Relaxed structures from a DFT study of gaseous disilazane

They can include metastable forms and fragments. An ion may have rearranged or come apart. Learned potentials proposed many of the starting structures.

The neutral form of the molecule with SMILES [SiH3]N[SiH3] (7 H, 1 N and 2 Si atoms, singlet), relaxed in ωB97X-D3(BJ):
10
pbc="F F F"
Si 1.545 0.148 0.078
N -0.042 -0.338 0.551
Si -1.531 -0.021 -0.262
H 1.397 1.185 -0.969
H 2.291 0.698 1.238
H 2.351 -0.974 -0.472
H -0.098 -0.952 1.352
H -2.583 0.351 0.718
H -1.296 1.095 -1.207
H -2.035 -1.192 -1.027

The cation of the molecule with SMILES [SiH3]N[SiH3] (7 H, 1 N and 2 Si atoms, charge +1, doublet), relaxed in ωB97X-D3(BJ):
10
pbc="F F F"
Si -1.59 -0.246 -0.3
N 0.184 -0.623 -0.083
Si 1.493 0.577 0.345
H -1.612 1.193 -0.604
H -2.1 -0.584 1.047
H -2.055 -1.144 -1.368
H 0.47 -1.596 -0.213
H 0.768 1.671 1.009
H 1.988 0.918 -1.007
H 2.454 -0.166 1.174

The neutral form of the molecule with SMILES [SiH2]N[SiH3] (6 H, 1 N and 2 Si atoms, doublet), relaxed in ωB97X-D3(BJ):
9
pbc="F F F"
Si 1.737 -0.394 0.072
N 0.128 -0.352 -0.557
Si -1.299 0.144 0.289
H 2.699 -0.202 -1.054
H 1.866 0.707 1.067
H -0.004 -0.786 -1.46
H -2.251 -0.981 0.473
H -2.013 1.22 -0.444
H -0.862 0.644 1.612

The anion of the molecule with SMILES [SiH2]N[SiH3] (6 H, 1 N and 2 Si atoms, charge -1, singlet), relaxed in ωB97X-D3(BJ):
9
pbc="F F F"
Si 1.824 -0.659 -0.325
N 0.113 -0.283 -0.884
Si -1.058 0.32 0.173
H 2.262 0.778 0.023
H 1.493 -0.997 1.148
H -0.188 -0.786 -1.702
H -1.428 -0.562 1.329
H -2.362 0.568 -0.543
H -0.654 1.62 0.782

The neutral form of the molecule with SMILES [NH][SiH3] (4 H, 1 N and 1 Si atoms, doublet), relaxed in ωB97X-D3(BJ):
6
pbc="F F F"
N 1.214 -0.614 -0.119
Si -0.432 -0.004 -0.021
H 1.905 0.102 0.12
H -1.374 -1.086 -0.381
H -0.713 0.464 1.362
H -0.6 1.137 -0.961

The anion of the molecule with SMILES [NH][SiH3] (4 H, 1 N and 1 Si atoms, charge -1, singlet), relaxed in ωB97X-D3(BJ):
6
pbc="F F F"
N 1.084 -0.848 0.161
Si -0.302 0.038 -0.039
H 1.938 -0.306 0.253
H -1.509 -0.861 -0.166
H -0.751 1.022 1.051
H -0.46 0.956 -1.26
